Relaxed point defects in Cd2ZnTe2Se (Cmc21)

Each is one defect in a periodic cell, named by the atoms that it adds and removes. Nearby atoms may have rearranged, and its site needn't be the most stable one. Unless it was free, the lattice is the bulk crystal's, which may come from another functional.

One interstitial S atom (Cd24SSe12Te24Zn12), relaxed in r2SCAN+rVV10 with the lattice free:
73
Lattice="-13.3879 -0.0522 -0.045 -13.3392 -0.0274 14.2763 -6.6245 11.3927 7.158" pbc="T T T"
Zn -13.486 2.543 3.25
Cd -8.776 2.452 3.544
Cd -4.59 2.427 3.572
Cd -11.411 6.066 3.949
Te -8.676 5.185 4.244
Te -15.523 1.208 4.273
Te -11.315 1.414 4.273
Se -13.729 4.718 4.264
Te -4.59 5.149 4.332
Se -6.698 1.082 4.494
S -11.467 5.114 6.537
Zn -13.674 4.639 6.751
Zn -6.697 1.098 6.969
Cd -8.346 5.098 7.027
Zn -6.572 8.729 6.961
Cd -15.573 1.159 7.098
Cd -11.324 1.491 7.094
Cd -17.752 5.138 7.103
Cd -15.395 8.968 7.07
Cd -11.173 9.186 7.084
Te -17.995 2.403 7.818
Te -8.768 2.452 7.891
Te -15.314 6.269 7.904
Te -17.889 10.028 7.853
Te -8.632 10.095 7.91
Se -13.549 2.558 8.061
Se -19.817 6.504 8.057
Se -13.332 10.328 8.07
Te -10.601 6.619 8.183
Zn -13.419 2.628 10.522
Zn -19.978 6.466 10.524
Zn -13.324 10.28 10.548
Cd -17.962 2.371 10.632
Cd -22.123 2.431 10.671
Cd -15.428 6.244 10.736
Cd -22.15 9.899 10.685
Cd -17.928 10.088 10.679
Cd -11.235 6.126 10.932
Te -15.489 1.268 11.422
Te -11.258 1.394 11.408
Te -17.912 5.088 11.404
Te -15.436 8.974 11.429
Te -22.048 5.123 11.522
Te -11.266 8.899 11.504
Se -20.052 1.042 11.601
Se -19.983 8.666 11.608
Se -13.375 4.823 11.659
Zn -20.049 1.102 14.077
Zn -19.973 8.68 14.081
Cd -24.611 1.307 14.18
Cd -15.465 1.364 14.227
Zn -13.294 4.905 14.156
Cd -17.924 5.109 14.217
Cd -24.649 8.772 14.298
Cd -15.44 9.023 14.254
Cd -22.144 5.161 14.357
Te -15.443 6.269 14.893
Te -22.139 2.406 14.997
Te -17.956 2.412 15.022
Te -22.141 9.865 15.022
Te -17.937 10.105 14.985
Se -26.741 2.604 15.085
Te -24.657 6.117 15.218
Se -19.974 6.484 15.176
Se -26.696 10.24 15.177
Cd -28.962 6.254 17.629
Zn -19.948 6.492 17.638
Zn -26.696 10.237 17.651
Cd -22.111 9.928 17.84
Cd -17.902 10.073 17.803
Te -28.804 8.917 18.532
Te -24.629 8.865 18.592
Se -19.957 8.68 18.767
